Relaxed structures from a DFT study of these cases:
- the reaction O-H* + MoCp2H2 → O-MoH(C5H5)2* + H2 (MoCp2H2 = bis(cyclopentadienyl)dihydridomolybdenum) on amorphous SiO2 with 4.1 OH per nm²
- the reaction O-H* + MoCp2H2 → O-MoH2(C5H5)* + CpH (MoCp2H2 = bis(cyclopentadienyl)dihydridomolybdenum) on amorphous SiO2 with 4.1 OH per nm²
- bis(cyclopentadienyl)dihydridomolybdenum adsorbed on amorphous SiO2 with 4.1 OH per nm²

They can include metastable forms and reference structures, such as a clean host or a free molecule. Learned potentials proposed many of the starting structures, and made any amorphous part.

A slab (C10H24MoO60Si29), relaxed in r2SCAN+rVV10 with the first 34 atoms held:
124
Lattice="12.0481 0 0 -0.1842 12.0409 0 0 0 30" pbc="T T F"
H 6.495 8.504 6
H 1.397 2.37 6.221
H 5.891 4.253 6.189
H 11.44 11.547 6.236
O 0.269 11.59 6.618
O 0.771 2.226 6.933
O 8.161 3.645 7.092
H 10.634 4.226 7.212
Si 6.606 3.958 7.436
Si 6.571 8.685 7.449
Si 0.771 0.764 7.654
O 7.192 10.182 7.744
H 2.94 4.14 7.884
Si 9.444 3.98 8.027
O 5.941 2.668 8.148
O 7.549 7.546 8.092
O 5.076 8.57 8.086
O 2.237 0.405 8.21
O 6.488 5.182 8.481
O 9.145 0.083 8.704
O 11.695 0.874 8.784
O 9.067 5.368 8.81
O 3.884 10.753 8.875
O 9.703 2.679 8.951
Si 7.654 6.183 8.968
Si 7.948 10.878 9
Si 3.326 0.06 9.346
Si 10.2 1.178 9.301
Si 4.285 9.267 9.312
O 8.806 9.659 9.647
O 2.968 8.441 9.835
O 6.863 11.426 10.101
O 5.329 9.28 10.562
O 2.308 11.819 10.685
Si 3.018 4.299 9.326
O 3.027 5.895 9.457
O 4.473 1.162 9.661
Si 5.367 2.513 9.67
O 4.38 3.741 9.992
O 1.796 3.607 10.139
O 7.32 6.418 10.536
Si 2.855 7.02 10.571
O 6.533 2.624 10.806
O 10.354 1.097 10.904
Si 9.198 9.473 11.215
O 1.411 6.779 11.272
O 11.724 3.282 11.549
O 10.684 9.997 11.5
O 4.135 7.032 11.581
Si 1.291 3.316 11.651
O 9.003 7.958 11.71
Si 7.108 11.49 11.706
O 9.045 3.177 11.791
Si 10.455 2.358 11.925
Si 4.963 8.404 11.913
O 7.968 0.861 12.035
Si 7.609 2.433 12.01
Si 7.657 7.083 11.964
Si 2.009 0.28 12.137
O 8.175 10.356 12.102
O 1.946 1.917 12.185
O 0.336 11.783 12.39
O 6.41 7.999 12.49
O 1.697 4.57 12.636
Si 1.182 6.122 12.743
O 5.867 11.334 12.734
Si 11.419 10.573 12.819
O 3.976 9.262 12.855
O 7.94 6.051 13.168
O 11.72 6.145 13.343
O 2.771 11.627 13.26
O 10.748 1.824 13.415
O 0.222 9.313 13.372
O 7.114 2.76 13.516
O 1.972 7.179 13.706
O 10.343 11.218 13.869
Si 3.373 10.284 13.958
H 3.197 3.685 14.432
Si 1.174 8.452 14.369
Si 5.956 11.288 14.386
Si 10.317 0.687 14.49
H 8.022 10.424 14.532
H 1.264 1.849 14.595
Si 8.253 6.467 14.723
O 9.712 7.203 14.732
O 8.763 0.979 14.812
Si 11.199 6.599 14.837
Si 7.389 1.866 14.873
O 2.284 9.503 14.882
O 7.131 10.267 14.868
O 4.572 10.69 14.944
O 6.24 0.735 14.97
H 7.032 8.332 15.138
C 3.094 2.948 15.211
C 2.07 1.974 15.297
O 7.12 7.396 15.372
O 0.165 7.745 15.429
O 8.384 5.117 15.627
O 11.249 0.728 15.799
O 11.084 5.319 15.825
H 9.311 4.944 15.878
H 7.593 3.724 16.039
H 11.853 4.728 15.988
H 1.714 4.649 16.127
H 11.577 1.563 16.175
O 7.3 2.797 16.169
C 3.927 2.817 16.344
C 2.269 1.193 16.477
H 0.267 3.07 16.494
H 4.808 3.4 16.558
H 1.693 0.33 16.769
C 3.427 1.725 17.12
Mo 1.82 3.31 17.157
H 0.958 6.151 17.922
H 3.88 1.341 18.02
H 11.229 4.224 18.41
C 1.175 5.201 18.384
C 0.233 4.177 18.642
C 2.455 4.752 18.803
H 3.37 5.32 18.762
C 0.903 3.071 19.231
C 2.284 3.434 19.339
H 0.442 2.161 19.579
H 3.06 2.835 19.786

A slab (C10H24MoO60Si29), relaxed in r2SCAN+rVV10 with the first 34 atoms held:
124
Lattice="12.0481 0 0 -0.1842 12.0409 0 0 0 30" pbc="T T F"
H 6.495 8.504 6
H 1.397 2.37 6.221
H 5.891 4.253 6.189
H 11.44 11.547 6.236
O 0.269 11.59 6.618
O 0.771 2.226 6.933
O 8.161 3.645 7.092
H 10.634 4.226 7.212
Si 6.606 3.958 7.436
Si 6.571 8.685 7.449
Si 0.771 0.764 7.654
O 7.192 10.182 7.744
H 2.94 4.14 7.884
Si 9.444 3.98 8.027
O 5.941 2.668 8.148
O 7.549 7.546 8.092
O 5.076 8.57 8.086
O 2.237 0.405 8.21
O 6.488 5.182 8.481
O 9.145 0.083 8.704
O 11.695 0.874 8.784
O 9.067 5.368 8.81
O 3.884 10.753 8.875
O 9.703 2.679 8.951
Si 7.654 6.183 8.968
Si 7.948 10.878 9
Si 3.326 0.06 9.346
Si 10.2 1.178 9.301
Si 4.285 9.267 9.312
O 8.806 9.659 9.647
O 2.968 8.441 9.835
O 6.863 11.426 10.101
O 5.329 9.28 10.562
O 2.308 11.819 10.685
Si 3.023 4.299 9.329
O 3.031 5.895 9.454
O 4.472 1.163 9.66
Si 5.366 2.513 9.668
O 4.391 3.748 9.99
O 1.815 3.598 10.151
O 7.314 6.425 10.532
Si 2.847 7.018 10.57
O 6.531 2.608 10.809
O 10.347 1.098 10.903
Si 9.192 9.467 11.215
O 1.398 6.776 11.255
O 11.735 3.282 11.529
O 10.67 10.012 11.496
O 4.127 7.032 11.582
Si 1.304 3.326 11.667
O 8.996 7.955 11.717
Si 7.105 11.486 11.703
O 9.042 3.18 11.765
Si 10.46 2.375 11.905
Si 4.959 8.4 11.912
Si 7.618 2.427 11.999
Si 7.653 7.073 11.967
Si 2.005 0.295 12.136
O 7.968 0.852 12.055
O 8.166 10.348 12.107
O 1.957 1.928 12.214
O 0.321 11.813 12.359
O 6.403 7.987 12.5
O 1.689 4.588 12.635
Si 1.164 6.134 12.738
O 5.857 11.319 12.719
Si 11.413 10.605 12.801
O 3.976 9.265 12.856
O 7.932 6.013 13.145
O 11.707 6.167 13.342
O 2.755 11.631 13.267
O 10.731 1.855 13.4
O 0.223 9.361 13.36
O 7.141 2.754 13.516
O 1.951 7.224 13.668
O 10.348 11.252 13.867
Si 3.361 10.284 13.954
H 5.553 4.536 14.391
Si 1.153 8.476 14.352
H 7.977 10.312 14.393
Si 5.952 11.26 14.368
Si 10.336 0.728 14.475
Si 8.28 6.349 14.715
O 9.695 7.161 14.731
O 7.128 10.244 14.848
O 6.248 0.718 14.933
O 8.793 1.005 14.871
Si 7.401 1.842 14.86
H 4.114 2.304 14.852
C 4.61 4.483 14.912
Si 11.202 6.592 14.859
O 2.277 9.508 14.883
O 4.563 10.692 14.939
C 3.823 3.311 15.11
H 7.022 8.164 15.182
C 3.85 5.582 15.42
H 4.156 6.615 15.389
O 7.113 7.228 15.41
O 0.142 7.784 15.41
O 8.575 5.005 15.546
O 11.331 0.947 15.73
C 2.599 3.679 15.719
H 7.971 4.254 15.751
C 2.607 5.082 15.928
O 11.309 5.35 15.881
H 1.798 3.01 15.99
H 10.465 4.889 16.004
O 7.325 2.812 16.146
H 1.803 5.651 16.365
H 11.289 0.351 16.478
H 6.403 3.024 16.508
H 5.041 2.732 17.139
Mo 4.338 4.279 17.172
H 5.205 7.071 17.562
H 7.177 5.251 17.669
H 3.257 3.236 17.916
C 6.212 5.167 18.139
C 5.167 6.143 18.109
C 4.096 5.692 18.946
C 5.776 4.122 19.004
H 3.173 6.21 19.148
H 6.327 3.224 19.229
C 4.49 4.445 19.5
H 3.901 3.837 20.165

A slab (C10H24MoO60Si29), relaxed in r2SCAN+rVV10 with the first 34 atoms held:
124
Lattice="12.0481 0 0 -0.1842 12.0409 0 0 0 30" pbc="T T F"
H 6.495 8.504 6
H 1.397 2.37 6.221
H 5.891 4.253 6.189
H 11.44 11.547 6.236
O 0.269 11.59 6.618
O 0.771 2.226 6.933
O 8.161 3.645 7.092
H 10.634 4.226 7.212
Si 6.606 3.958 7.436
Si 6.571 8.685 7.449
Si 0.771 0.764 7.654
O 7.192 10.182 7.744
H 2.94 4.14 7.884
Si 9.444 3.98 8.027
O 5.941 2.668 8.148
O 7.549 7.546 8.092
O 5.076 8.57 8.086
O 2.237 0.405 8.21
O 6.488 5.182 8.481
O 9.145 0.083 8.704
O 11.695 0.874 8.784
O 9.067 5.368 8.81
O 3.884 10.753 8.875
O 9.703 2.679 8.951
Si 7.654 6.183 8.968
Si 7.948 10.878 9
Si 3.326 0.06 9.346
Si 10.2 1.178 9.301
Si 4.285 9.267 9.312
O 8.806 9.659 9.647
O 2.968 8.441 9.835
O 6.863 11.426 10.101
O 5.329 9.28 10.562
O 2.308 11.819 10.685
Si 3.02 4.298 9.327
O 3.02 5.893 9.462
O 4.471 1.164 9.661
Si 5.368 2.513 9.673
O 4.384 3.744 9.99
O 1.803 3.6 10.142
O 7.313 6.417 10.534
Si 2.852 7.021 10.574
O 6.522 2.616 10.823
O 10.35 1.095 10.901
Si 9.193 9.466 11.215
O 1.408 6.787 11.277
O 11.713 3.292 11.524
O 10.68 9.981 11.501
Si 1.277 3.319 11.648
O 4.13 7.033 11.585
O 8.995 7.951 11.709
Si 7.109 11.489 11.706
O 9.036 3.18 11.775
Si 10.448 2.367 11.91
Si 4.96 8.405 11.912
O 7.971 0.857 12.041
Si 7.609 2.429 12.021
Si 7.65 7.078 11.964
Si 1.994 0.279 12.133
O 8.172 10.351 12.101
O 1.922 1.917 12.197
O 0.323 11.778 12.362
O 6.404 7.996 12.493
O 1.679 4.57 12.638
Si 1.168 6.124 12.744
O 5.866 11.331 12.732
O 3.969 9.27 12.846
Si 11.419 10.566 12.812
O 7.927 6.042 13.166
O 11.704 6.162 13.334
O 2.749 11.635 13.273
O 10.744 1.837 13.396
O 0.241 9.316 13.356
O 7.15 2.748 13.54
O 1.966 7.166 13.72
O 10.356 11.219 13.868
Si 3.366 10.285 13.952
H 2.482 2.638 14.269
Si 1.171 8.452 14.369
Si 5.961 11.279 14.383
Si 10.359 0.698 14.481
H 8.019 10.408 14.554
Si 8.237 6.455 14.723
O 9.691 7.2 14.731
O 8.805 0.959 14.844
Si 11.183 6.61 14.832
Si 7.429 1.848 14.894
O 2.287 9.497 14.882
O 7.12 10.239 14.861
O 4.564 10.703 14.936
O 6.276 0.718 14.976
H 7.011 8.313 15.135
C 2.977 2.798 15.209
H 3.401 4.981 15.16
O 7.097 7.377 15.372
O 0.143 7.761 15.42
O 8.373 5.108 15.627
C 3.46 4.04 15.683
O 11.33 0.795 15.761
O 11.087 5.323 15.814
H 11.92 1.562 15.887
H 0.682 3.068 15.923
H 9.299 4.93 15.877
H 11.899 4.807 16.023
H 3.021 0.749 16.094
H 7.571 3.705 16.07
C 3.231 1.802 16.187
O 7.339 2.763 16.2
H 1.508 4.899 16.712
C 4.025 3.839 16.972
Mo 1.815 3.305 17.179
C 3.895 2.448 17.275
H 10.837 2.975 17.606
H 4.519 4.588 17.57
H 4.279 1.96 18.156
C 11.752 3.061 18.171
H 0.355 0.934 18.344
C 0.548 1.977 18.537
H 11.904 5.251 18.515
C 0.265 4.265 18.659
C 1.643 2.536 19.272
C 1.473 3.958 19.337
H 2.439 1.976 19.733
H 2.112 4.663 19.841

A slab (C10H24MoO60Si29), relaxed in r2SCAN+rVV10 with the first 34 atoms held:
124
Lattice="12.0481 0 0 -0.1842 12.0409 0 0 0 30" pbc="T T F"
H 6.495 8.504 6
H 1.397 2.37 6.221
H 5.891 4.253 6.189
H 11.44 11.547 6.236
O 0.269 11.59 6.618
O 0.771 2.226 6.933
O 8.161 3.645 7.092
H 10.634 4.226 7.212
Si 6.606 3.958 7.436
Si 6.571 8.685 7.449
Si 0.771 0.764 7.654
O 7.192 10.182 7.744
H 2.94 4.14 7.884
Si 9.444 3.98 8.027
O 5.941 2.668 8.148
O 7.549 7.546 8.092
O 5.076 8.57 8.086
O 2.237 0.405 8.21
O 6.488 5.182 8.481
O 9.145 0.083 8.704
O 11.695 0.874 8.784
O 9.067 5.368 8.81
O 3.884 10.753 8.875
O 9.703 2.679 8.951
Si 7.654 6.183 8.968
Si 7.948 10.878 9
Si 3.326 0.06 9.346
Si 10.2 1.178 9.301
Si 4.285 9.267 9.312
O 8.806 9.659 9.647
O 2.968 8.441 9.835
O 6.863 11.426 10.101
O 5.329 9.28 10.562
O 2.308 11.819 10.685
Si 3.013 4.293 9.331
O 3.006 5.889 9.466
O 4.472 1.165 9.662
Si 5.367 2.516 9.671
O 4.384 3.747 9.988
O 1.807 3.582 10.152
O 7.316 6.418 10.535
Si 2.848 7.021 10.575
O 6.531 2.631 10.811
O 10.357 1.095 10.901
Si 9.197 9.467 11.213
O 1.407 6.792 11.286
O 10.689 9.979 11.483
O 11.733 3.274 11.56
O 4.132 7.032 11.581
Si 1.301 3.31 11.67
O 8.995 7.955 11.713
Si 7.112 11.492 11.705
O 9.051 3.179 11.786
Si 10.458 2.356 11.922
Si 4.959 8.405 11.912
O 7.976 0.863 12.013
Si 7.615 2.434 12.006
Si 7.649 7.08 11.964
Si 2.011 0.282 12.14
O 8.185 10.362 12.104
O 1.954 1.916 12.225
O 0.333 11.783 12.355
O 6.404 8 12.492
O 1.702 4.574 12.635
O 5.875 11.338 12.737
Si 1.183 6.12 12.752
Si 11.446 10.555 12.786
O 3.969 9.265 12.851
O 7.923 6.045 13.169
O 0.272 9.306 13.321
O 2.758 11.626 13.273
O 10.736 1.806 13.409
O 11.72 6.152 13.351
O 7.14 2.739 13.523
O 1.98 7.169 13.72
O 10.39 11.179 13.87
Si 3.371 10.283 13.96
Si 1.186 8.453 14.357
Si 5.955 11.283 14.39
Si 10.316 0.656 14.454
H 8.004 10.396 14.495
Si 8.239 6.469 14.72
O 9.696 7.209 14.711
O 8.749 0.864 14.76
Si 11.189 6.625 14.835
Si 7.421 1.824 14.864
O 2.289 9.498 14.89
O 7.124 10.249 14.863
O 4.571 10.685 14.942
O 6.241 0.729 14.98
H 2.671 2.796 14.98
H 3.624 5.298 15.146
H 7.012 8.334 15.132
O 7.104 7.397 15.369
O 0.143 7.787 15.411
O 8.37 5.132 15.639
C 2.381 3.533 15.712
O 11.245 0.883 15.762
C 2.908 4.848 15.814
O 11.078 5.361 15.845
H 9.287 4.971 15.931
H 7.655 3.687 16.022
O 7.463 2.737 16.169
H 11.873 4.963 16.24
H 11.222 0.221 16.456
C 1.44 3.333 16.749
H 0.879 2.429 16.917
H 4.215 2.601 16.868
C 2.267 5.478 16.933
H 2.414 6.496 17.253
H 6.171 5.093 17.416
C 1.351 4.534 17.526
Mo 3.473 3.811 17.768
H 6.204 2.538 18.217
C 5.547 4.658 18.181
H 2.824 2.393 18.4
H 0.697 4.703 18.367
C 5.581 3.311 18.632
H 4.329 6.393 18.901
C 4.571 5.345 18.973
C 4.639 3.163 19.678
C 4 4.414 19.899
H 4.426 2.247 20.205
H 3.258 4.624 20.653

A slab (C10H24MoO60Si29), relaxed in r2SCAN+rVV10 with the first 34 atoms held:
124
Lattice="12.0481 0 0 -0.1842 12.0409 0 0 0 30" pbc="T T F"
H 6.495 8.504 6
H 1.397 2.37 6.221
H 5.891 4.253 6.189
H 11.44 11.547 6.236
O 0.269 11.59 6.618
O 0.771 2.226 6.933
O 8.161 3.645 7.092
H 10.634 4.226 7.212
Si 6.606 3.958 7.436
Si 6.571 8.685 7.449
Si 0.771 0.764 7.654
O 7.192 10.182 7.744
H 2.94 4.14 7.884
Si 9.444 3.98 8.027
O 5.941 2.668 8.148
O 7.549 7.546 8.092
O 5.076 8.57 8.086
O 2.237 0.405 8.21
O 6.488 5.182 8.481
O 9.145 0.083 8.704
O 11.695 0.874 8.784
O 9.067 5.368 8.81
O 3.884 10.753 8.875
O 9.703 2.679 8.951
Si 7.654 6.183 8.968
Si 7.948 10.878 9
Si 3.326 0.06 9.346
Si 10.2 1.178 9.301
Si 4.285 9.267 9.312
O 8.806 9.659 9.647
O 2.968 8.441 9.835
O 6.863 11.426 10.101
O 5.329 9.28 10.562
O 2.308 11.819 10.685
Si 3.014 4.296 9.326
O 3.022 5.892 9.457
O 4.473 1.162 9.662
Si 5.364 2.515 9.667
O 4.378 3.742 9.992
O 1.796 3.586 10.131
O 7.331 6.418 10.54
Si 2.846 7.018 10.57
O 6.536 2.632 10.795
O 10.358 1.103 10.904
Si 9.197 9.478 11.215
O 1.401 6.769 11.266
O 10.681 10.016 11.489
O 11.739 3.279 11.572
O 4.129 7.031 11.58
Si 1.309 3.319 11.654
O 9.006 7.966 11.719
Si 7.108 11.497 11.705
O 9.049 3.184 11.788
Si 10.459 2.364 11.927
Si 4.965 8.399 11.911
O 7.966 0.871 12.026
Si 7.61 2.443 11.997
Si 7.667 7.079 11.971
Si 2.015 0.289 12.138
O 8.175 10.363 12.103
O 1.964 1.923 12.205
O 0.337 11.803 12.388
O 6.408 7.984 12.494
O 1.738 4.575 12.613
O 5.869 11.34 12.734
Si 1.208 6.118 12.752
Si 11.413 10.596 12.806
O 3.986 9.266 12.854
O 7.966 6.048 13.174
O 2.781 11.639 13.26
O 10.726 1.827 13.422
O 11.767 6.108 13.397
O 0.21 9.341 13.368
O 7.095 2.776 13.496
O 1.983 7.24 13.655
O 10.342 11.241 13.861
Si 3.382 10.292 13.951
Si 1.176 8.484 14.35
H 3.404 2.358 14.438
Si 5.952 11.298 14.386
Si 10.259 0.699 14.486
H 8.027 10.461 14.549
Si 8.316 6.437 14.729
O 8.699 0.964 14.781
H 0.795 2.948 14.812
O 9.776 7.153 14.751
Si 7.346 1.878 14.854
Si 11.273 6.583 14.896
O 2.285 9.528 14.873
O 7.136 10.297 14.88
O 4.576 10.687 14.944
O 6.185 0.759 14.95
H 5.389 4.866 15.239
H 3.628 6.864 15.238
H 7.093 8.303 15.162
C 2.891 2.403 15.384
H 2.016 5 15.354
O 7.195 7.369 15.396
O 0.206 7.777 15.435
C 1.505 2.679 15.579
O 8.451 5.064 15.602
O 11.019 0.848 15.896
H 11.979 0.904 15.93
O 11.23 5.345 15.941
H 7.595 3.711 16.048
H 9.343 4.932 15.968
C 4.824 5.209 16.092
C 3.899 6.274 16.096
O 7.24 2.802 16.154
H 0.044 5.091 16.339
C 3.445 2.127 16.676
Mo 2.796 4.273 16.663
H 4.47 1.847 16.861
C 1.215 2.58 16.968
H 0.251 2.747 17.421
C 4.876 4.676 17.417
H 1.424 4.922 17.427
C 3.354 6.392 17.399
C 2.406 2.243 17.656
H 5.517 3.87 17.736
H 2.605 7.106 17.703
C 3.959 5.405 18.237
H 2.498 2.078 18.717
H 3.803 5.287 19.297

A slab (C10H24MoO60Si29), relaxed in r2SCAN+rVV10 with the first 34 atoms held:
124
Lattice="12.0481 0 0 -0.1842 12.0409 0 0 0 30" pbc="T T F"
H 6.495 8.504 6
H 1.397 2.37 6.221
H 5.891 4.253 6.189
H 11.44 11.547 6.236
O 0.269 11.59 6.618
O 0.771 2.226 6.933
O 8.161 3.645 7.092
H 10.634 4.226 7.212
Si 6.606 3.958 7.436
Si 6.571 8.685 7.449
Si 0.771 0.764 7.654
O 7.192 10.182 7.744
H 2.94 4.14 7.884
Si 9.444 3.98 8.027
O 5.941 2.668 8.148
O 7.549 7.546 8.092
O 5.076 8.57 8.086
O 2.237 0.405 8.21
O 6.488 5.182 8.481
O 9.145 0.083 8.704
O 11.695 0.874 8.784
O 9.067 5.368 8.81
O 3.884 10.753 8.875
O 9.703 2.679 8.951
Si 7.654 6.183 8.968
Si 7.948 10.878 9
Si 3.326 0.06 9.346
Si 10.2 1.178 9.301
Si 4.285 9.267 9.312
O 8.806 9.659 9.647
O 2.968 8.441 9.835
O 6.863 11.426 10.101
O 5.329 9.28 10.562
O 2.308 11.819 10.685
Si 3.016 4.293 9.328
O 3.028 5.891 9.447
O 4.474 1.163 9.662
Si 5.368 2.516 9.674
O 4.383 3.745 9.989
O 1.805 3.592 10.151
O 7.318 6.421 10.535
Si 2.855 7.015 10.562
O 6.52 2.635 10.829
O 10.346 1.091 10.902
O 1.406 6.771 11.249
Si 9.196 9.473 11.214
O 10.687 9.988 11.487
O 11.73 3.264 11.554
O 4.133 7.028 11.575
Si 1.299 3.308 11.667
O 8.996 7.961 11.717
Si 7.106 11.49 11.706
O 9.042 3.181 11.783
Si 10.449 2.356 11.916
Si 4.955 8.402 11.909
O 7.958 0.865 12.028
Si 7.608 2.437 12.023
Si 7.649 7.086 11.964
Si 2.009 0.282 12.139
O 8.186 10.368 12.104
O 1.955 1.915 12.218
O 0.331 11.786 12.352
O 6.402 8.002 12.49
O 1.687 4.57 12.635
Si 1.177 6.118 12.721
O 5.865 11.324 12.732
O 3.964 9.259 12.849
Si 11.446 10.559 12.79
O 7.922 6.054 13.17
O 11.705 6.153 13.303
O 0.259 9.306 13.328
O 2.751 11.619 13.275
O 10.713 1.813 13.407
O 7.162 2.742 13.555
O 1.965 7.179 13.676
O 10.41 11.185 13.888
Si 3.36 10.272 13.959
Si 1.174 8.439 14.348
Si 5.943 11.28 14.385
Si 10.323 0.66 14.461
H 5.28 4.708 14.557
H 8.006 10.445 14.569
Si 8.22 6.472 14.729
O 9.694 7.18 14.744
O 8.748 0.806 14.765
H 3.895 2.419 14.817
Si 11.184 6.588 14.799
Si 7.447 1.797 14.878
O 2.281 9.48 14.887
O 7.111 10.252 14.872
O 4.559 10.683 14.94
O 6.231 0.733 14.957
C 4.347 4.588 15.085
H 7.021 8.362 15.12
C 3.592 3.386 15.185
O 7.092 7.424 15.359
O 0.142 7.739 15.393
O 8.276 5.137 15.645
C 3.587 5.616 15.731
O 11.257 0.952 15.751
H 11.855 4.673 15.777
O 11.102 5.272 15.759
H 3.872 6.654 15.797
C 2.387 3.659 15.876
H 9.174 4.836 15.855
H 1.634 2.925 16.124
O 7.601 2.653 16.214
H 7.4 3.6 16.159
C 2.367 5.042 16.225
H 11.156 0.417 16.539
H 1.595 5.563 16.771
H 4.898 2.687 17.03
Mo 4.149 4.161 17.32
H 6.969 5.224 17.616
H 3.122 3.023 18.012
H 4.926 6.898 18.093
C 6.093 4.996 18.201
C 5.005 5.888 18.462
H 6.449 2.911 18.889
C 5.829 3.792 18.904
C 4.071 5.228 19.322
C 4.597 3.931 19.588
H 3.168 5.644 19.739
H 4.129 3.176 20.196

A slab (C10H22MoO60Si29), relaxed in r2SCAN+rVV10 with the first 34 atoms held:
122
Lattice="12.0481 0 0 -0.1842 12.0409 0 0 0 30" pbc="T T F"
H 6.495 8.504 6
H 1.397 2.37 6.221
H 5.891 4.253 6.189
H 11.44 11.547 6.236
O 0.269 11.59 6.618
O 0.771 2.226 6.933
O 8.161 3.645 7.092
H 10.634 4.226 7.212
Si 6.606 3.958 7.436
Si 6.571 8.685 7.449
Si 0.771 0.764 7.654
O 7.192 10.182 7.744
H 2.94 4.14 7.884
Si 9.444 3.98 8.027
O 5.941 2.668 8.148
O 7.549 7.546 8.092
O 5.076 8.57 8.086
O 2.237 0.405 8.21
O 6.488 5.182 8.481
O 9.145 0.083 8.704
O 11.695 0.874 8.784
O 9.067 5.368 8.81
O 3.884 10.753 8.875
O 9.703 2.679 8.951
Si 7.654 6.183 8.968
Si 7.948 10.878 9
Si 3.326 0.06 9.346
Si 10.2 1.178 9.301
Si 4.285 9.267 9.312
O 8.806 9.659 9.647
O 2.968 8.441 9.835
O 6.863 11.426 10.101
O 5.329 9.28 10.562
O 2.308 11.819 10.685
Si 3.031 4.299 9.331
O 3.041 5.895 9.455
O 4.467 1.162 9.657
Si 5.365 2.507 9.658
O 4.398 3.745 9.995
O 1.824 3.603 10.159
O 7.321 6.418 10.537
Si 2.852 7.018 10.569
O 6.557 2.582 10.759
O 10.368 1.107 10.902
Si 9.188 9.471 11.221
O 1.402 6.773 11.256
O 11.745 3.297 11.535
O 10.653 10.033 11.543
O 4.128 7.033 11.586
O 9.047 3.188 11.735
Si 1.312 3.329 11.674
O 9.006 7.954 11.711
Si 7.107 11.491 11.702
Si 10.465 2.39 11.899
Si 4.965 8.401 11.912
O 8.002 0.845 12.043
Si 7.631 2.416 11.957
Si 7.664 7.073 11.97
Si 2.002 0.289 12.14
O 8.143 10.332 12.107
O 1.957 1.925 12.218
O 0.322 11.81 12.397
O 6.407 7.98 12.498
O 1.706 4.591 12.648
Si 1.173 6.139 12.74
O 5.855 11.35 12.715
O 3.99 9.266 12.862
Si 11.374 10.639 12.859
O 7.945 6.031 13.166
O 2.767 11.632 13.263
O 10.714 1.891 13.403
O 7.075 2.773 13.422
O 11.721 6.155 13.354
O 0.157 9.387 13.458
O 1.95 7.239 13.669
H 5.782 4.728 13.816
O 10.289 11.328 13.886
Si 3.377 10.289 13.957
H 4.414 2.429 14.23
Si 1.146 8.484 14.378
H 8.014 10.401 14.427
Si 5.961 11.305 14.366
Si 10.261 0.801 14.503
C 4.919 4.61 14.45
C 4.222 3.38 14.698
Si 8.296 6.385 14.737
O 9.726 7.172 14.743
O 7.152 10.302 14.848
O 6.244 0.76 14.919
O 8.751 1.214 14.922
Si 7.3 1.986 14.854
Si 11.219 6.573 14.873
O 2.289 9.51 14.881
O 4.581 10.706 14.937
C 4.332 5.607 15.235
H 7.104 8.263 15.163
H 4.687 6.623 15.322
O 7.156 7.325 15.401
O 0.182 7.735 15.446
C 3.161 3.649 15.622
O 8.533 5.051 15.597
H 7.878 4.284 15.739
O 11.237 0.841 15.795
O 11.263 5.301 15.869
H 2.409 2.952 15.951
O 7.038 3.066 15.985
H 10.367 4.933 15.983
C 3.25 5.023 15.958
H 11.195 1.62 16.352
H 2.596 5.54 16.642
Mo 5.149 3.888 16.689
H 4.831 2.259 16.841
H 6.873 6.084 17.882
C 6.245 5.266 18.196
H 4.202 6.172 18.266
H 7.664 3.582 18.401
C 4.82 5.297 18.376
C 6.662 3.96 18.525
C 4.376 3.995 18.782
C 5.542 3.171 18.867
H 5.562 2.131 19.146
H 3.373 3.705 19.05
